Relaxed structures from a DFT study of these cases:
- an O vacancy with added N near the interface of amorphous Al2O3 on amorphous InGaZnO4
- an O vacancy near the interface of amorphous Al2O3 on amorphous InGaZnO4

They can include metastable forms and reference structures, such as a clean host or a free molecule. Learned potentials proposed many of the starting structures, and made any amorphous part.

A periodic cell (Al52Ga20In20NO157Zn20, net moment 1 μB), relaxed in r2SCAN:
270
Lattice="11 0 0 0 11 0 0 0 25.6374" pbc="T T T"
O 7.572 9.485 0.259
O 0.286 9.915 0.269
Ga 8.284 3.776 0.37
In 2.563 3.948 0.523
Zn 6.909 0.251 0.674
Zn 3.548 0.532 0.709
O 5.697 7.182 0.673
Ga 5.683 5.299 1.125
O 8.968 5.346 1.133
In 3.575 7.511 1.1
O 1.392 7.715 1.144
In 9.414 9.095 1.097
O 5.827 3.215 1.206
In 10.954 6.14 1.187
O 3.83 5.387 1.336
O 3.077 2.196 1.648
O 9.071 2.666 1.639
O 3.364 9.785 1.591
Zn 10.975 2.885 1.669
O 0.405 0.968 1.776
Zn 1.49 9.631 1.859
O 0.932 4.46 2.185
O 5.806 0.273 2.329
Ga 5.828 2.089 2.599
O 9.68 7.533 2.554
O 8.841 10.564 2.554
O 6.411 5.54 2.893
Zn 8.472 5.807 3.004
O 4.347 7.693 3.099
Ga 10.415 0.286 3.161
Ga 2.877 2.009 3.447
O 0.451 9.709 3.516
In 4.343 9.87 3.474
Zn 8.876 2.831 3.557
O 1.117 6.701 3.694
O 7.181 2.036 3.852
O 4.625 2.663 3.909
Zn 5.027 4.673 4.02
Ga 1.365 4.856 3.973
Ga 10.793 7.953 3.975
O 2.954 0.333 4.135
In 7.475 10.906 4.241
O 9.37 4.519 4.273
Zn 2.933 7.103 4.299
In 6.085 7.32 4.312
O 1.654 2.984 4.357
O 6.1 9.384 4.451
O 10.116 1.439 4.555
O 3.233 5.165 4.569
O 7.979 6.88 5.021
Zn 1.671 10.158 5.032
O 3.035 8.819 5.145
Ga 5.735 2.381 5.534
Zn 0.122 2.905 5.65
O 6.205 4.188 5.562
O 8.836 10.085 5.633
O 10.717 8.085 5.766
O 0.855 4.873 5.88
O 6.636 0.879 6.009
In 8.311 4.966 5.986
O 5.09 6.786 6.116
In 2.798 4.018 6.365
O 4.135 2.297 6.573
In 9.851 0.508 6.722
Zn 0.331 6.499 6.739
In 8.75 8.221 6.663
O 0.923 10.719 6.73
In 3.95 8.268 6.957
Zn 2.752 0.883 7.093
O 9.722 2.623 7.065
O 1.503 2.51 7.165
O 4.195 10.363 7.341
Zn 5.664 5.352 7.369
O 9.452 6.239 7.386
O 1.826 7.614 7.589
In 6.405 10.806 7.743
O 7.45 4.423 7.82
O 7.035 8.777 7.795
Ga 0.873 9.222 7.848
O 3.99 4.488 8.025
O 8.45 0.394 8.344
O 10.16 8.884 8.439
In 8.077 2.555 8.54
Ga 4.378 2.694 8.537
O 6.05 1.89 8.62
In 0.265 3.058 8.774
Zn 8.564 5.51 9.03
O 3.322 1.149 9.094
O 4.22 8.286 9.082
O 5.933 6.085 9.246
Ga 3.876 10.177 9.24
O 10.961 1.05 9.317
O 1.957 9.721 9.33
Zn 2.253 7.537 9.566
O 9.496 3.834 9.669
In 6.336 8.117 9.653
O 5.677 10.404 9.867
Zn 1.637 0.52 10.026
O 1.678 3.888 10.044
Ga 10.004 7.898 10.023
O 8.328 7.067 10.198
In 9.389 0.178 10.335
Ga 4.7 5.268 10.308
O 4.525 3.401 10.387
O 0.478 6.88 10.35
Zn 6.025 1.356 10.529
O 7.951 1.717 10.621
O 3.194 6.353 10.764
Ga 2.883 3.009 11.222
O 9.8 9.346 11.188
O 2.184 1.377 11.641
In 1.178 5.295 11.616
In 9.198 2.983 11.712
O 3.399 9.352 11.754
Ga 4.233 7.497 11.926
O 5.911 8.468 11.928
O 5.454 5.924 11.983
Zn 7.558 6.336 11.971
O 5.188 1.217 12.227
O 10.095 0.946 12.321
Zn 5.04 10.316 12.252
O 0.068 3.488 12.357
O 8.247 4.649 12.458
O 2.812 4.197 12.617
Ga 0.85 1.269 12.876
Ga 9.836 8.96 12.986
O 8.322 7.839 13.145
Ga 2.296 9.131 13.247
Zn 4.404 4.891 13.398
O 0.562 8.277 13.352
O 3.267 7.379 13.457
Ga 6.021 1.998 13.616
O 0.369 5.607 13.552
O 7.879 2.176 13.712
Ga 6.708 8.479 13.727
O 5.942 3.804 13.844
O 1.496 10.762 13.812
O 6.262 10.235 14.007
Al 0.035 3.956 14.143
Al 7.759 4.13 14.076
O 0.58 2.19 14.438
O 9.534 10.041 14.441
Al 0.614 6.96 14.566
In 9.405 1.149 14.773
O 9.382 3.757 14.936
O 7.526 5.723 14.951
O 3.051 9.242 15.073
O 5.738 7.7 15.181
O 4.176 5.73 15.303
Al 3.617 7.521 15.275
O 5.375 1.481 15.352
O 10.198 7.3 15.534
O 1.966 6.737 15.632
Al 1.864 10.442 15.556
Al 6.197 10.939 15.616
O 3.126 3.337 15.831
O 0.819 4.238 15.831
Al 5.922 5.864 15.796
Al 9.795 9.029 15.879
Al 2.503 5.03 16.011
Al 1.385 2.502 16.091
Al 8.672 6.504 16.095
O 7.858 0.255 16.181
O 2.248 0.966 16.317
Al 4.732 2.874 16.29
O 8.208 8.329 16.311
O 5.893 4.218 16.423
O 0.376 9.736 16.357
O 10.457 1.895 16.637
Al 9.569 3.548 16.778
O 5.473 9.809 16.767
Al 6.548 8.341 16.905
O 9.083 5.221 17.213
O 7.983 2.708 17.322
O 6.628 6.569 17.344
O 3.896 7.669 17.256
O 2.631 10.088 17.706
Al 7.92 1.012 17.765
O 2.444 5.198 17.8
Al 4.141 9.308 17.824
Al 6.659 3.705 17.894
O 1.541 2.563 18.04
O 5.16 2.624 18.034
Al 2.376 0.888 18.141
Al 0.883 9.529 18.066
Al 2.691 6.857 18.302
O 10.302 3.512 18.528
O 1.308 7.901 18.525
Al 10.809 1.784 18.615
O 6.505 0.459 18.66
Al 1.127 4.293 18.686
O 6.787 8.629 18.695
O 10.168 9.08 18.668
O 0.813 0.185 18.84
O 9.294 0.76 18.821
O 0.105 5.722 19.04
Al 7.154 6.914 19.083
Al 9.36 5.03 19.17
Al 10.651 7.417 19.31
N 7.362 4.58 19.35
O 8.872 6.824 19.35
O 3.536 0.94 19.522
Al 5.277 1.576 19.463
O 4.525 9.343 19.62
Al 9.422 10.258 19.737
Al 6.356 9.98 19.833
O 3.432 6.724 19.914
O 1.91 4.192 20.344
O 5.949 6.452 20.319
O 0.461 1.911 20.433
O 6.095 2.788 20.577
O 7.945 10.191 20.601
Al 4.784 7.78 20.74
Al 0.871 0.205 20.786
O 2.093 9.885 20.849
O 5.527 0.384 20.885
Al 6.15 4.679 20.851
O 9.713 4.712 20.949
Al 3.783 10.592 20.854
Al 2.928 5.47 21.047
O 0.066 7.545 21.033
O 10.389 10.364 21.161
Al 1.279 2.998 21.497
O 6.131 8.798 21.482
O 4.374 4.583 21.635
Al 10.997 5.804 21.772
Al 1.64 8.193 21.797
Al 6.626 1.652 21.917
O 3.544 8.189 22.018
O 1.768 6.26 22.115
Al 7.532 9.598 22.204
O 8.288 2.336 22.337
Al 8.858 4.21 22.421
O 7.174 4.879 22.369
O 2.701 2.439 22.476
O 0.938 0.513 22.583
O 0.395 3.95 22.649
O 3.838 10.944 22.723
Al 4.138 3.38 22.931
O 6.92 0.09 23.034
Al 10.56 10.251 22.951
O 9.772 5.953 23.098
O 9.02 9.085 23.051
O 5.604 2.418 23.173
Al 2.444 0.849 23.319
O 0.76 8.887 23.299
O 5.006 6.424 23.617
Al 4.123 7.889 23.642
Al 6.564 5.765 23.773
Al 9.262 7.46 23.802
Al 5.29 10.819 23.755
Al 8.742 1.777 23.965
O 7.563 7.176 24.232
O 9.982 0.533 24.267
O 9.31 3.574 24.274
O 5.337 9.113 24.263
Al 0.102 3.944 24.355
O 4.034 3.487 24.698
O 2.815 8.038 24.776
O 2.149 0.528 24.983
Al 1.041 8.396 25.037
Al 5.691 2.647 25.055
O 5.164 0.81 25.231
O 7.484 1.954 25.219
O 6.685 4.616 25.153
O 0.997 5.162 25.225
Al 6.545 8.236 25.24
O 10.263 7.672 25.252
O 0.587 2.58 25.368
Al 0.452 0.747 25.551

A periodic cell (Al52Ga20In20NO157Zn20, charge +1), relaxed in HSE06:
270
Lattice="11 0 0 0 11 0 0 0 25.6374" pbc="T T T"
O 7.573 9.467 0.238
O 0.255 9.898 0.232
Ga 8.291 3.743 0.321
In 2.575 3.945 0.508
O 5.666 7.182 0.626
Zn 6.923 0.236 0.678
Zn 3.544 0.544 0.684
Ga 5.674 5.302 1.082
O 8.963 5.319 1.085
In 3.552 7.508 1.101
O 1.369 7.706 1.145
In 9.401 9.068 1.066
O 5.829 3.221 1.175
In 10.939 6.122 1.184
O 3.824 5.387 1.305
O 3.054 2.207 1.649
O 9.08 2.669 1.616
Zn 10.99 2.87 1.642
O 3.33 9.809 1.598
O 0.392 0.938 1.736
Zn 1.452 9.654 1.833
O 0.907 4.463 2.206
O 5.804 0.29 2.333
O 9.643 7.527 2.534
O 8.787 10.572 2.473
Ga 5.795 2.111 2.573
O 6.368 5.574 2.86
Zn 8.425 5.802 2.939
Ga 10.353 0.285 3.086
O 4.282 7.698 3.087
Ga 2.84 2.023 3.447
Zn 8.844 2.863 3.522
O 0.393 9.72 3.494
In 4.256 9.879 3.48
O 1.056 6.711 3.723
O 7.152 2.065 3.818
O 4.593 2.674 3.887
Zn 4.981 4.684 3.98
Ga 1.344 4.87 3.984
Ga 10.739 7.972 3.961
O 2.9 0.354 4.144
In 7.361 10.914 4.124
O 9.3 4.555 4.26
Zn 2.873 7.116 4.289
In 6.008 7.336 4.289
O 1.638 3.007 4.377
O 6.012 9.391 4.419
O 10.107 1.459 4.475
O 3.203 5.183 4.582
O 7.887 6.912 5.003
Zn 1.596 10.185 5.031
O 2.958 8.837 5.131
Ga 5.703 2.419 5.501
O 6.161 4.224 5.525
O 8.738 10.07 5.476
Zn 0.132 2.957 5.677
O 10.622 8.126 5.754
O 6.564 0.886 5.933
O 0.851 4.912 5.904
In 8.241 5.019 5.946
O 5.045 6.854 6.121
In 2.784 4.052 6.393
In 9.761 0.538 6.456
O 4.141 2.343 6.593
In 8.642 8.241 6.56
Zn 0.27 6.549 6.721
O 0.808 10.752 6.721
In 3.865 8.314 6.932
O 9.742 2.592 7.03
Zn 2.744 0.953 7.109
O 1.499 2.535 7.189
O 4.142 10.412 7.297
Zn 5.632 5.403 7.358
O 9.38 6.322 7.364
O 1.73 7.71 7.605
In 6.357 10.832 7.661
O 7.429 4.432 7.769
O 7.055 8.836 7.803
Ga 0.816 9.319 7.902
O 3.994 4.516 8.019
O 8.436 0.424 8.119
In 8.09 2.556 8.472
Ga 4.421 2.728 8.548
O 6.088 1.895 8.638
O 10.129 9.07 8.639
In 0.251 3.019 8.807
Zn 8.544 5.514 8.994
O 4.193 8.348 9.028
O 3.333 1.188 9.133
O 5.926 6.13 9.25
Ga 3.879 10.246 9.188
O 1.966 9.788 9.343
O 10.955 1.125 9.613
O 9.431 3.788 9.605
Zn 2.255 7.628 9.565
In 6.293 8.154 9.626
O 5.69 10.403 9.788
In 9.367 10.903 9.931
O 1.707 3.892 9.978
Ga 9.989 7.901 10.124
Zn 1.659 0.517 10.166
O 8.332 7.055 10.212
Ga 4.699 5.303 10.319
O 4.548 3.442 10.361
O 0.497 6.937 10.379
Zn 6.14 1.262 10.538
O 8.093 1.469 10.578
O 3.218 6.438 10.746
Ga 2.896 3.008 11.158
O 9.76 9.375 11.284
In 1.258 5.343 11.545
O 2.195 1.424 11.742
In 9.202 2.833 11.658
Zn 7.543 6.247 11.932
O 5.892 8.503 11.91
O 3.388 9.383 11.857
O 5.45 5.948 11.991
Ga 4.227 7.533 11.958
O 10.956 3.715 12.13
O 5.264 1.255 12.23
O 8.144 4.5 12.378
Zn 5.009 10.363 12.368
O 2.862 4.255 12.48
O 10.163 1.179 12.845
Ga 0.99 1.319 13.112
Ga 9.807 8.906 13.061
O 8.307 7.737 13.178
Ga 2.294 9.139 13.333
Zn 4.36 4.923 13.39
O 0.571 8.274 13.401
O 3.279 7.354 13.5
O 0.656 5.576 13.634
Ga 5.941 2.078 13.685
Ga 6.695 8.447 13.689
O 7.788 2.207 13.833
Al 0.017 3.986 13.866
O 1.521 10.769 13.948
O 5.885 3.886 14.025
Al 7.789 4.061 14.043
O 6.274 10.199 14.026
O 1.05 2.657 14.355
O 9.491 9.913 14.546
Al 0.718 6.963 14.607
In 9.306 1.047 14.787
O 9.512 3.884 14.825
O 7.495 5.584 15.004
O 5.759 7.623 15.146
O 3.087 9.216 15.116
O 4.153 5.695 15.348
Al 3.68 7.504 15.3
O 5.32 1.456 15.351
O 10.249 7.212 15.532
Al 6.198 10.943 15.622
O 2.01 6.758 15.745
Al 1.941 10.435 15.676
Al 5.856 5.61 15.767
O 3.092 3.409 15.89
Al 8.715 6.439 15.981
Al 9.845 8.93 15.965
Al 1.412 2.537 16.119
Al 2.512 5.061 16.132
O 7.835 0.284 16.207
O 2.243 1.003 16.314
O 10.547 1.875 16.404
Al 4.623 2.744 16.419
O 8.237 8.175 16.372
O 0.432 9.658 16.411
O 0.725 4.268 16.451
Al 9.86 3.566 16.655
O 5.539 9.766 16.738
O 5.808 4.055 16.761
Al 6.509 8.22 16.81
O 8.921 5.118 17.151
O 8.121 2.761 17.262
O 6.527 6.395 17.312
O 4.04 7.684 17.292
Al 7.341 4.285 17.619
O 2.742 10.165 17.681
Al 7.928 1.1 17.774
Al 4.23 9.34 17.837
O 4.328 1.907 17.925
O 2.6 5.24 17.91
Al 2.671 1.05 18.148
O 1.555 2.515 18.125
Al 1.014 9.572 18.091
Al 2.878 6.881 18.353
O 10.332 3.433 18.526
Al 1.124 4.317 18.468
O 1.507 7.942 18.513
O 6.715 8.528 18.639
O 6.507 0.509 18.654
O 9.361 0.716 18.733
Al 10.922 1.733 18.708
O 10.229 8.921 18.703
O 10.962 5.768 18.833
O 0.855 0.141 18.886
Al 6.788 6.828 19.027
Al 9.521 4.811 19.327
Al 0.022 7.426 19.305
Al 5.138 1.494 19.473
N 7.549 4.71 19.456
O 8.268 6.111 19.534
O 4.546 9.337 19.64
Al 9.505 10.226 19.685
Al 6.376 9.962 19.799
O 3.364 0.865 19.874
O 3.369 6.804 20.034
O 1.775 4.314 20.314
O 5.754 6.353 20.33
O 5.99 2.795 20.448
O 0.446 1.874 20.496
O 7.998 10.098 20.5
Al 0.955 0.158 20.776
Al 6.116 4.615 20.847
Al 4.776 7.783 20.831
O 5.582 0.339 20.882
O 2.06 9.73 20.867
O 9.876 4.605 21.036
O 0.154 7.387 21.024
Al 3.749 10.473 20.957
Al 2.914 5.461 21.076
O 10.425 10.339 21.132
O 6.197 8.746 21.443
Al 1.295 3.023 21.452
O 4.331 4.532 21.637
Al 6.59 1.654 21.828
Al 1.692 8.157 21.848
Al 0.123 5.713 21.914
O 3.598 8.299 22.081
Al 7.579 9.592 22.144
O 1.868 6.283 22.241
O 8.24 2.346 22.264
O 7.162 4.875 22.338
Al 8.833 4.199 22.425
O 2.682 2.416 22.459
O 0.991 0.41 22.577
O 0.562 3.995 22.704
O 3.868 10.944 22.758
Al 4.112 3.334 22.92
Al 10.587 10.214 22.917
O 6.98 0.087 22.999
O 9.04 9.05 23.006
O 5.594 2.387 23.126
O 9.78 5.93 23.101
Al 2.458 0.843 23.317
O 0.738 8.815 23.299
O 5.016 6.451 23.561
Al 6.556 5.767 23.746
Al 4.141 7.914 23.691
Al 5.345 10.838 23.742
Al 9.269 7.444 23.789
Al 8.699 1.724 23.877
O 9.975 0.519 24.194
O 9.321 3.536 24.193
O 7.57 7.16 24.216
O 5.365 9.132 24.257
Al 0.106 3.911 24.361
O 4.037 3.456 24.681
O 2.816 8.045 24.799
O 2.142 0.529 24.976
Al 5.702 2.645 25.026
Al 1.026 8.374 25.041
O 6.675 4.608 25.114
O 5.195 0.811 25.228
O 7.497 1.965 25.178
Al 6.554 8.226 25.214
O 0.984 5.121 25.257
O 10.252 7.647 25.25
O 0.564 2.549 25.354
Al 0.432 0.728 25.506

A periodic cell (Al52Ga20In20NO157Zn20, net moment 1 μB), relaxed in HSE06:
270
Lattice="11 0 0 0 11 0 0 0 25.6374" pbc="T T T"
O 7.58 9.472 0.225
O 0.269 9.916 0.231
Ga 8.306 3.761 0.31
In 2.589 3.957 0.49
O 5.701 7.201 0.645
Zn 6.92 0.234 0.662
Zn 3.541 0.553 0.674
Ga 5.688 5.316 1.077
O 8.989 5.33 1.086
In 3.581 7.526 1.06
O 1.396 7.718 1.116
In 9.41 9.079 1.051
O 5.834 3.222 1.176
In 10.96 6.141 1.165
O 3.837 5.405 1.285
O 3.057 2.217 1.638
O 9.081 2.686 1.616
Zn 10.991 2.889 1.625
O 3.343 9.814 1.581
O 0.393 0.959 1.73
Zn 1.465 9.649 1.825
O 0.919 4.474 2.195
O 5.817 0.288 2.33
O 9.658 7.538 2.524
O 8.808 10.568 2.483
Ga 5.816 2.109 2.572
O 6.381 5.569 2.862
Zn 8.444 5.803 2.939
Ga 10.373 0.292 3.087
O 4.296 7.704 3.07
Ga 2.85 2.024 3.436
Zn 8.855 2.86 3.523
O 0.412 9.724 3.491
In 4.277 9.879 3.462
O 1.067 6.716 3.705
O 7.168 2.053 3.821
O 4.605 2.666 3.883
Zn 4.999 4.676 3.986
Ga 1.355 4.872 3.972
Ga 10.749 7.977 3.954
O 2.909 0.347 4.12
In 7.383 10.908 4.133
O 9.301 4.552 4.268
Zn 2.886 7.116 4.261
In 6.015 7.331 4.289
O 1.651 3.006 4.374
O 6.03 9.386 4.408
O 10.119 1.456 4.486
O 3.214 5.182 4.567
O 7.894 6.907 5.011
Zn 1.617 10.181 5.03
O 2.974 8.829 5.124
Ga 5.7 2.403 5.51
O 6.169 4.205 5.532
O 8.75 10.073 5.503
Zn 0.127 2.959 5.675
O 10.627 8.115 5.747
O 6.565 0.871 5.937
O 0.855 4.911 5.886
In 8.24 5.012 5.957
O 5.055 6.84 6.123
In 2.786 4.034 6.373
In 9.772 0.54 6.489
O 4.133 2.321 6.586
In 8.654 8.234 6.576
Zn 0.277 6.542 6.721
O 0.824 10.74 6.721
In 3.866 8.297 6.932
O 9.729 2.599 7.036
Zn 2.735 0.94 7.116
O 1.489 2.536 7.189
O 4.149 10.393 7.295
Zn 5.628 5.398 7.386
O 9.39 6.309 7.369
O 1.732 7.697 7.606
In 6.366 10.82 7.67
O 7.429 4.436 7.787
O 7.054 8.816 7.807
Ga 0.818 9.309 7.91
O 3.984 4.496 8.001
O 8.435 0.422 8.147
In 8.086 2.559 8.507
O 6.081 1.892 8.649
Ga 4.41 2.72 8.557
O 10.129 9.057 8.634
In 0.244 3.017 8.815
Zn 8.559 5.509 9.013
O 4.194 8.329 9.026
O 3.333 1.168 9.116
Ga 3.883 10.224 9.187
O 5.906 6.112 9.278
O 1.971 9.769 9.345
O 10.966 1.091 9.547
O 9.44 3.79 9.631
Zn 2.248 7.601 9.575
In 6.29 8.138 9.639
O 5.697 10.384 9.783
O 1.673 3.89 10.011
In 9.364 10.927 9.98
Zn 1.666 0.509 10.146
Ga 9.981 7.903 10.132
O 8.321 7.058 10.218
O 4.515 3.436 10.37
Ga 4.691 5.294 10.372
O 0.479 6.921 10.382
Zn 6.136 1.242 10.549
O 8.088 1.501 10.586
O 3.209 6.432 10.765
Ga 2.869 3.016 11.191
O 9.743 9.371 11.294
In 1.198 5.324 11.59
O 2.179 1.411 11.723
In 9.189 2.843 11.735
O 5.883 8.489 11.948
O 3.373 9.367 11.86
O 5.434 5.941 12.028
Zn 7.532 6.267 11.963
Ga 4.214 7.522 11.985
O 5.25 1.216 12.232
O 10.944 3.695 12.24
O 8.111 4.516 12.39
Zn 4.987 10.333 12.404
O 2.848 4.265 12.505
O 10.132 1.099 12.796
Ga 0.953 1.269 13.076
Ga 9.791 8.929 13.087
O 8.29 7.754 13.199
Ga 2.283 9.123 13.349
Zn 4.35 4.902 13.446
O 0.544 8.277 13.413
O 3.266 7.362 13.525
O 0.612 5.605 13.634
Ga 5.932 2.038 13.688
O 7.783 2.181 13.781
Ga 6.68 8.437 13.75
O 1.521 10.749 13.946
O 5.872 3.836 13.998
Al 0.06 3.994 14.021
Al 7.748 4.058 14.054
O 6.236 10.184 14.069
O 1.037 2.558 14.331
Al 0.662 6.975 14.634
O 9.484 9.936 14.57
In 9.298 1.067 14.789
O 9.452 3.828 14.82
O 7.455 5.584 15.031
O 3.092 9.224 15.129
O 5.751 7.615 15.226
Al 3.635 7.504 15.338
O 5.315 1.456 15.375
O 4.133 5.705 15.36
O 10.204 7.232 15.567
O 1.971 6.768 15.749
Al 1.932 10.429 15.691
Al 6.174 10.936 15.664
Al 5.832 5.702 15.844
O 3.079 3.409 15.859
Al 8.654 6.476 16.027
Al 9.829 8.962 16.009
Al 1.409 2.526 16.088
O 0.674 4.266 16.137
Al 2.449 5.05 16.107
O 7.818 0.288 16.218
O 2.243 0.998 16.324
O 10.539 1.873 16.426
Al 4.603 2.764 16.425
O 8.205 8.233 16.355
O 0.438 9.655 16.405
Al 9.842 3.579 16.648
O 5.763 4.102 16.755
O 5.512 9.76 16.783
Al 6.519 8.243 16.895
O 8.096 2.781 17.183
O 8.93 5.135 17.158
O 3.957 7.664 17.299
O 6.652 6.415 17.392
Al 7.309 4.294 17.593
O 2.704 10.148 17.7
Al 7.905 1.143 17.762
Al 4.179 9.313 17.842
O 4.293 1.933 17.939
O 2.518 5.219 17.876
O 1.536 2.568 18.077
Al 0.96 9.558 18.119
Al 2.631 1.049 18.152
Al 2.742 6.877 18.351
O 10.319 3.49 18.495
Al 1.141 4.304 18.628
O 1.367 7.923 18.588
O 10.185 9.059 18.636
O 6.489 0.556 18.653
O 9.329 0.802 18.744
Al 10.893 1.783 18.661
O 6.771 8.58 18.674
O 0.855 0.193 18.851
O 0.084 5.724 18.907
Al 7.189 6.918 19.124
Al 9.449 4.972 19.275
Al 10.68 7.403 19.307
N 7.511 4.527 19.412
O 8.894 6.766 19.368
Al 5.106 1.504 19.483
O 4.557 9.335 19.622
Al 9.482 10.308 19.674
Al 6.38 10.001 19.79
O 3.336 0.861 19.886
O 3.485 6.737 19.955
O 1.882 4.256 20.343
O 5.985 6.391 20.305
O 0.458 1.92 20.463
O 5.949 2.772 20.499
O 7.989 10.199 20.518
Al 0.97 0.202 20.734
Al 4.858 7.761 20.738
Al 6.162 4.615 20.799
O 5.557 0.329 20.884
O 2.05 9.75 20.854
O 9.835 4.67 21.001
O 0.096 7.452 21.029
Al 3.749 10.441 20.953
Al 2.959 5.476 21.061
O 10.433 10.392 21.108
O 6.226 8.762 21.434
Al 1.316 3.012 21.477
O 4.387 4.584 21.647
Al 6.591 1.645 21.83
Al 1.653 8.173 21.776
Al 0.086 5.765 21.853
O 3.633 8.279 21.995
Al 7.591 9.617 22.135
O 1.855 6.305 22.159
O 8.25 2.345 22.259
O 7.175 4.864 22.338
Al 8.848 4.2 22.398
O 1.001 0.467 22.546
O 2.713 2.444 22.483
O 0.53 4.004 22.673
O 3.861 10.929 22.762
Al 4.154 3.361 22.911
Al 10.604 10.247 22.885
O 6.981 0.099 23.004
O 9.056 9.078 22.994
O 5.606 2.377 23.144
O 9.802 5.937 23.116
Al 2.471 0.857 23.306
O 0.758 8.857 23.278
O 5.036 6.471 23.602
Al 4.15 7.934 23.626
Al 6.576 5.772 23.732
Al 5.345 10.846 23.734
Al 9.288 7.465 23.766
Al 8.705 1.736 23.873
O 9.99 0.537 24.185
O 9.322 3.545 24.194
O 7.589 7.171 24.198
O 5.37 9.14 24.241
Al 0.106 3.941 24.338
O 4.064 3.482 24.678
O 2.833 8.065 24.758
O 2.142 0.546 24.965
Al 5.711 2.643 25.029
Al 1.044 8.401 25.012
O 6.697 4.627 25.123
O 5.195 0.812 25.23
O 7.505 1.966 25.18
O 1.003 5.136 25.24
O 10.27 7.67 25.233
Al 6.56 8.228 25.19
O 0.568 2.574 25.341
Al 0.435 0.748 25.497
